Relaxed surfaces of GaAsBeTe (Pna21)

Miller indices refer to the conventional cell with roughly a = 6.9 Å, b = 8.0 Å, c = 6.5 Å. A slab's termination, or an adsorbate's site, needn't be the most stable one. Unless it was free, the lattice is the bulk crystal's, which may come from another functional.

A (110) slab (8 As, 8 Be, 8 Ga and 8 Te atoms), relaxed in r2SCAN+rVV10 with the first 13 atoms held:
32
Lattice="6.5683 0 0 0 10.5004 0 0 0 23.8873" pbc="T T F"
Ga 3.419 2.808 10.149
As 5.813 2.439 10.225
Ga 0.135 8.66 10.845
As 2.529 8.531 11.2
Be 3.149 6.387 11.348
Te 5.629 6.318 11.563
Be 6.433 1.98 12.324
Te 2.345 1.758 12.361
Be 3.149 9.953 12.804
Te 5.629 10.175 12.767
Te 2.345 5.614 13.565
Be 6.433 5.545 13.779
As 5.813 3.401 13.928
Te 2.398 7.844 7.032
Te 5.671 5.567 7.409
Be 0.131 7.701 7.719
Be 3.417 5.964 8.046
Te 2.404 1.201 8.265
As 5.779 9.416 8.712
Be 0.147 0.888 8.97
Ga 3.343 9.335 9.045
Ga 0.088 4.661 9.702
As 2.503 4.989 9.749
Ga 3.416 3.249 14.34
As 2.492 9.471 14.926
Ga 3.688 7.413 14.961
Ga 0.073 9.067 15.045
As 5.877 6.831 15.55
Ga 0.359 2.281 15.727
Be 3.384 0.585 16.107
As 2.572 2.586 16.503
Te 5.655 0.287 16.863

A (100) slab (8 As, 8 Be, 8 Ga and 8 Te atoms), relaxed in r2SCAN+rVV10:
32
Lattice="6.5683 0 0 0 7.9465 0 0 0 25.8451" pbc="T T F"
As 5.862 2.826 6.975
Te 5.676 7.035 7.026
Ga 3.678 3.16 7.712
Be 3.462 6.856 7.73
Ga 0.01 4.814 8.146
Te 2.299 0.944 8.254
Be 6.315 1.091 8.354
As 2.444 5.074 8.429
As 5.781 1.138 10.539
Be 3.122 5.074 10.589
Te 5.601 4.9 10.669
Ga 3.39 0.817 10.764
Te 2.304 3.049 11.745
Ga 0.088 7.132 11.653
Be 6.388 2.864 11.837
As 2.484 6.807 11.852
As 5.768 2.833 13.993
Be 3.104 6.837 14.008
Te 5.588 7.022 14.1
Ga 3.372 3.159 14.192
Ga 0.106 4.79 15.081
Te 2.317 0.926 15.176
Be 6.406 1.101 15.256
As 2.497 5.111 15.306
As 5.728 1.1 17.416
Be 3.03 5.065 17.492
Te 5.583 4.917 17.591
Ga 3.294 0.841 17.699
Be 0.177 2.883 18.115
Ga 0.394 7.133 18.133
Te 2.392 3.061 18.82
As 2.578 6.8 18.871

A (210) slab (16 As, 16 Be, 16 Ga and 16 Te atoms), relaxed in r2SCAN+rVV10 with the first 24 atoms held:
64
Lattice="6.5683 0 0 0 17.3118 0 0 0 26.4698" pbc="T T F"
As 5.813 13.53 10.952
Ga 3.419 13.3 11.251
Te 2.345 15.749 11.269
Be 6.433 15.619 11.453
Be 3.149 2.804 11.844
Te 5.629 3.027 11.876
Te 2.345 5.136 12.114
Be 6.433 5.359 12.146
Be 3.149 9.856 12.537
Te 5.629 9.726 12.721
Ga 0.135 12.175 12.739
As 2.529 11.946 13.039
As 5.813 16.444 13.431
Ga 3.419 16.819 13.47
Ga 0.135 1.362 13.671
As 2.529 1.737 13.71
As 5.813 6.234 14.102
Ga 3.419 6.005 14.401
Te 2.345 8.454 14.42
Be 6.433 8.324 14.604
Be 3.149 12.821 14.995
Te 5.629 13.044 15.027
Te 2.345 15.153 15.265
Be 6.433 15.376 15.296
As 5.835 13.644 7.015
As 2.534 16.432 7.287
Ga 3.664 14.375 7.583
As 5.836 3.5 7.669
Ga 0.358 15.609 7.735
Te 2.345 5.77 7.994
Ga 3.62 3.524 8.494
Te 5.692 10.247 8.496
Be 0.063 5.294 8.651
Te 2.328 12.431 8.902
Be 6.351 12.593 8.971
Be 3.467 10.349 9.207
Be 3.139 17.13 9.341
Ga 0.127 2.224 9.526
Te 5.633 17.066 9.551
As 2.511 1.913 9.875
Ga 3.403 6.755 10.242
As 5.816 6.479 10.294
Ga 0.078 8.753 10.435
As 2.504 8.979 10.578
Be 3.115 2.499 15.755
Te 5.63 2.446 15.881
Ga 0.113 4.932 15.96
As 2.52 4.641 16.195
As 5.792 9.205 16.563
Ga 3.377 9.45 16.694
As 2.526 11.711 16.848
Ga 0.113 11.429 16.898
Be 0.191 0.82 17.227
As 5.755 16.217 17.281
Ga 3.324 16.099 17.606
Be 3.393 5.966 17.691
Te 2.416 1.263 17.78
Be 0.118 7.761 17.905
Te 5.67 5.658 18.319
Be 3.363 12.917 18.471
Te 2.378 7.919 18.617
Ga 0.359 14.64 18.641
Te 5.633 12.413 19.15
As 2.571 14.712 19.445

A (010) slab (8 As, 8 Be, 8 Ga and 8 Te atoms), relaxed in r2SCAN+rVV10:
32
Lattice="6.5683 0 0 0 6.8637 0 0 0 28.4608" pbc="T T F"
As 5.795 6.279 7.015
Te 2.348 3.875 7.171
Be 0.095 4.411 7.69
Ga 3.576 6.081 7.835
Ga 0.108 0.415 9.023
Te 5.6 2.87 9.191
Be 3.087 2.83 9.298
As 2.489 0.659 9.409
As 2.501 4.075 11.081
Be 3.116 6.227 11.15
Te 5.607 6.342 11.326
Ga 0.109 3.895 11.439
Ga 3.39 2.977 13.038
Te 2.32 0.531 13.176
Be 6.407 0.645 13.359
As 5.783 2.787 13.384
Be 6.407 4.077 15.102
As 5.783 6.219 15.077
Te 2.32 3.963 15.284
Ga 3.39 6.409 15.423
Ga 0.109 0.464 17.022
Te 5.607 2.91 17.135
Be 3.116 2.795 17.31
As 2.501 0.643 17.38
As 2.489 4.091 19.052
Be 3.087 6.262 19.162
Te 5.6 6.302 19.27
Ga 0.108 3.847 19.438
Ga 3.576 2.649 20.625
Be 0.095 0.979 20.771
Te 2.348 0.443 21.29
As 5.795 2.847 21.446

A (110) slab (16 As, 16 Be, 16 Ga and 16 Te atoms), relaxed in r2SCAN+rVV10:
64
Lattice="6.5683 0 0 0 21.0007 0 0 0 25.1279" pbc="T T F"
Te 2.354 18.318 7.02
Te 5.623 16.076 7.393
Be 0.09 18.204 7.725
Be 3.368 16.445 8.051
Te 2.358 1.167 8.216
Te 2.303 11.598 8.237
As 5.795 9.341 8.63
As 5.744 19.907 8.743
Be 0.119 0.878 8.976
Be 0.024 11.346 9.018
Ga 3.304 19.818 9.02
Ga 3.58 9.615 9.411
As 2.549 5.07 9.557
Ga 0.057 15.166 9.669
As 2.468 15.453 9.756
Ga 3.31 2.831 10.055
Ga 0.358 4.5 10.146
Ga 3.358 13.228 10.071
As 5.732 2.437 10.187
As 5.767 12.972 10.225
Ga 0.076 8.695 10.796
Ga 0.084 19.147 10.892
As 2.465 8.501 11.214
As 2.486 19.024 11.168
Be 3.089 6.33 11.322
Be 3.097 16.877 11.378
Te 5.588 6.32 11.518
Te 5.58 16.795 11.536
Te 2.313 1.758 12.332
Be 6.39 1.975 12.314
Te 2.292 12.253 12.343
Be 6.372 12.494 12.344
Be 3.106 9.957 12.814
Te 5.597 10.174 12.796
Be 3.087 20.44 12.784
Te 5.576 20.68 12.785
Te 2.304 5.612 13.61
Te 2.296 16.139 13.592
Be 6.381 16.056 13.75
Be 6.373 5.602 13.806
As 5.749 3.432 13.914
As 5.77 13.909 13.96
Ga 3.368 13.787 14.236
Ga 3.36 3.238 14.332
As 2.448 9.496 14.941
As 2.483 19.961 14.903
Ga 3.642 7.432 14.982
Ga 0.026 9.101 15.073
Ga 0.074 19.705 15.057
As 5.752 17.48 15.372
Ga 3.341 17.767 15.459
As 5.833 6.862 15.571
Ga 0.296 2.317 15.717
Be 3.308 0.586 16.11
Ga 0.019 13.115 16.108
Be 3.403 11.054 16.152
As 2.46 13.026 16.385
As 2.511 2.591 16.498
Te 5.587 0.335 16.891
Te 5.643 10.766 16.912
Be 0.084 16.488 17.076
Be 3.374 14.729 17.403
Te 2.339 16.858 17.735
Te 5.638 14.616 18.108

A (210) slab (32 As, 32 Be, 32 Ga and 32 Te atoms), relaxed in r2SCAN+rVV10:
128
Lattice="6.5683 0 0 0 34.6237 0 0 0 27.1408" pbc="T T F"
As 5.798 30.965 7
As 2.499 33.753 7.3
Ga 3.628 31.692 7.582
As 5.799 3.487 7.688
As 5.82 20.787 7.685
Ga 0.322 32.926 7.732
Te 2.308 5.753 7.994
Te 2.313 23.086 7.992
Ga 3.585 3.512 8.522
Te 5.627 10.245 8.511
Ga 3.611 20.86 8.5
Te 5.655 27.551 8.472
Be 0.03 5.278 8.668
Be 0.041 22.574 8.674
Te 2.351 12.503 8.797
Te 2.294 29.746 8.896
Be 6.318 29.896 8.946
Be 3.37 10.405 9.239
Be 3.439 27.663 9.213
Te 5.665 16.927 9.325
Be 0.078 12.197 9.443
Be 3.102 34.447 9.356
Ga 0.014 19.402 9.522
Ga 0.094 2.223 9.553
Te 5.595 34.38 9.555
As 2.477 1.913 9.92
Be 3.448 17.38 9.913
As 2.441 19.296 9.882
Ga 3.363 6.745 10.239
Ga 3.372 24.072 10.236
As 5.774 6.456 10.316
As 5.783 23.782 10.299
Ga 0.062 8.716 10.43
Ga 0.056 26.053 10.402
As 2.475 8.965 10.59
As 2.476 26.294 10.589
As 5.777 13.527 10.935
As 5.775 30.825 10.927
Ga 3.367 13.257 11.142
Te 2.317 15.74 11.24
Be 6.371 15.677 11.33
Ga 3.378 30.627 11.251
Te 2.308 33.078 11.284
Be 6.387 32.928 11.441
Be 3.113 2.79 11.902
Te 5.599 3.032 11.904
Be 3.11 20.151 11.872
Te 5.595 20.343 11.867
Te 2.307 5.131 12.116
Te 2.307 22.473 12.121
Be 6.395 5.371 12.194
Be 6.392 22.682 12.165
Be 3.109 9.831 12.565
Be 3.119 27.143 12.567
Te 5.593 9.724 12.689
Te 5.598 27.029 12.681
Ga 0.084 29.475 12.728
Ga 0.094 12.175 12.755
As 2.494 11.945 12.987
As 2.482 29.246 13.015
As 5.782 16.444 13.364
As 5.769 33.754 13.426
Ga 3.391 16.822 13.468
Ga 3.374 34.128 13.498
Ga 0.09 18.677 13.642
Ga 0.107 1.358 13.673
As 2.485 19.05 13.714
As 2.498 1.736 13.777
As 5.766 23.558 14.126
As 5.778 6.236 14.154
Ga 3.378 6.005 14.386
Ga 3.368 23.329 14.413
Te 2.309 8.456 14.451
Te 2.314 25.775 14.46
Be 6.393 8.35 14.576
Be 6.403 25.661 14.574
Be 3.111 12.81 14.947
Te 5.591 13.05 15.025
Be 3.108 30.122 14.976
Te 5.592 30.331 15.019
Te 2.315 15.149 15.237
Be 6.397 15.39 15.239
Te 2.311 32.461 15.274
Be 6.394 32.653 15.269
Be 3.103 19.876 15.7
Be 3.087 2.503 15.81
Te 5.601 2.44 15.901
Te 5.592 19.726 15.857
Ga 0.094 22.177 15.89
Ga 0.083 4.923 15.999
As 2.493 4.653 16.205
As 2.491 21.979 16.214
As 5.759 9.216 16.55
As 5.76 26.51 16.552
Ga 3.347 9.464 16.711
Ga 3.34 26.751 16.739
As 2.49 11.725 16.825
As 2.499 29.022 16.842
Ga 0.079 11.436 16.902
Ga 0.088 28.732 16.905
Be 0.164 0.801 17.228
As 5.761 16.267 17.221
As 5.725 33.508 17.258
Ga 3.378 15.958 17.588
Te 2.311 18.424 17.586
Ga 3.298 33.402 17.619
Be 3.362 5.983 17.698
Te 2.38 1.253 17.815
Be 6.386 18.357 17.785
Be 0.086 7.775 17.902
Be 0.155 25.141 17.928
Be 3.034 22.908 18.194
Te 5.578 23.058 18.245
Te 5.635 5.677 18.344
Be 3.314 12.902 18.472
Be 3.326 30.23 18.467
Te 2.343 7.935 18.629
Ga 0.301 14.668 18.619
Ga 0.327 31.944 18.641
Te 2.371 25.254 18.669
Te 5.592 12.428 19.147
Te 5.597 29.718 19.149
Ga 3.606 19.878 19.409
As 2.515 14.693 19.452
As 2.536 32.018 19.456
Ga 0.344 21.112 19.559
As 5.783 19.051 19.84
As 2.514 21.839 20.141
